Relaxed point defects in W2SiBe3 (P63/mmc)

Each is one defect in a periodic cell, named by the atoms that it adds and removes. Nearby atoms may have rearranged, and its site needn't be the most stable one. Unless it was free, the lattice is the bulk crystal's, which may come from another functional.

One interstitial H atom (Be18HSi6W12), relaxed in r2SCAN with the lattice free:
37
Lattice="0 0 7.516 0.0028 7.7871 0 -6.7453 3.8911 0" pbc="T T T"
W -4.484 2.606 0.483
W -6.694 6.514 0.452
W -2.228 6.49 0.483
H -0.891 2.079 1.876
Be -2.35 2.582 1.876
Be -5.546 4.55 1.876
Be -3.378 4.579 1.876
Be -1.076 4.599 1.876
Be -4.475 6.462 1.876
Be -1.181 8.351 1.876
Be -5.63 8.461 1.876
Be -3.331 8.456 1.876
Be -6.712 10.353 1.876
W -4.484 2.606 3.269
W -6.694 6.514 3.301
W -2.228 6.49 3.269
Si -6.725 3.901 3.761
Si -2.227 3.903 3.761
Si -4.463 7.802 3.761
W -2.23 1.306 4.262
W -4.472 5.203 4.252
W -6.718 9.094 4.252
Be -5.562 3.235 5.634
Be -3.386 3.235 5.634
Be -1.061 3.231 5.634
Be -6.723 5.246 5.634
Be -2.222 5.242 5.634
Be -5.625 7.131 5.634
Be -3.312 7.127 5.634
Be -1.134 7.128 5.634
Be -4.472 9.136 5.634
W -2.23 1.306 7.006
W -4.472 5.203 7.016
W -6.718 9.094 7.016
Si -6.725 3.901 7.507
Si -2.227 3.903 7.507
Si -4.463 7.802 7.508
